Relaxed structures from a DFT study of atomic F adsorbed on a free monolayer of h-BN

They can include metastable forms and reference structures, such as a clean host or a free molecule. Learned potentials proposed many of the starting structures, and made any amorphous part.

A slab (B25FN25, net moment 1 μB), relaxed in r2SCAN+rVV10 with the first atom held:
51
Lattice="12.5026 0 0 -6.2513 10.8276 0 0 0 17" pbc="T T F"
B 0 1.444 5.028
N 1.249 0.724 5.038
N 8.75 0.725 5.044
N 11.253 0.727 5.035
B 10.002 1.448 5.037
N 0.003 2.893 5.018
N 2.501 2.887 5.048
N 10.003 2.892 5.034
B -1.254 3.615 5.027
B 1.248 3.612 5.038
N -1.253 5.057 5.036
N 1.247 5.06 5.048
B -0.008 5.781 5.05
N 3.749 0.724 5.066
N 6.25 0.724 5.077
B 2.498 1.44 5.051
B 5.002 1.446 5.093
B 7.5 1.446 5.066
N 5 2.888 5.136
N 7.5 2.891 5.085
B 3.754 3.595 5.118
B 8.752 3.616 5.067
N 8.751 5.055 5.075
B -2.508 5.777 5.06
B 2.486 5.791 5.119
N -2.504 7.221 5.076
N -0.003 7.222 5.065
N 2.496 7.224 5.136
B -3.758 7.94 5.11
B -1.257 7.944 5.067
B 1.249 7.946 5.092
N -3.754 9.386 5.077
N -1.253 9.386 5.069
N 1.248 9.388 5.077
N 3.749 9.387 5.086
N 6.249 9.388 5.075
B -5.006 10.105 5.061
B -2.504 10.104 5.068
B -0.003 10.108 5.073
B 2.498 10.109 5.066
B 5.004 10.109 5.068
B 6.259 3.627 5.18
N 3.74 5.051 5.207
B 7.49 5.768 5.183
N 7.497 7.22 5.178
B 3.766 7.944 5.179
B 6.236 7.94 5.182
N 6.263 5.048 5.3
N 4.999 7.237 5.297
B 5.003 5.78 5.735
F 4.864 5.703 7.15
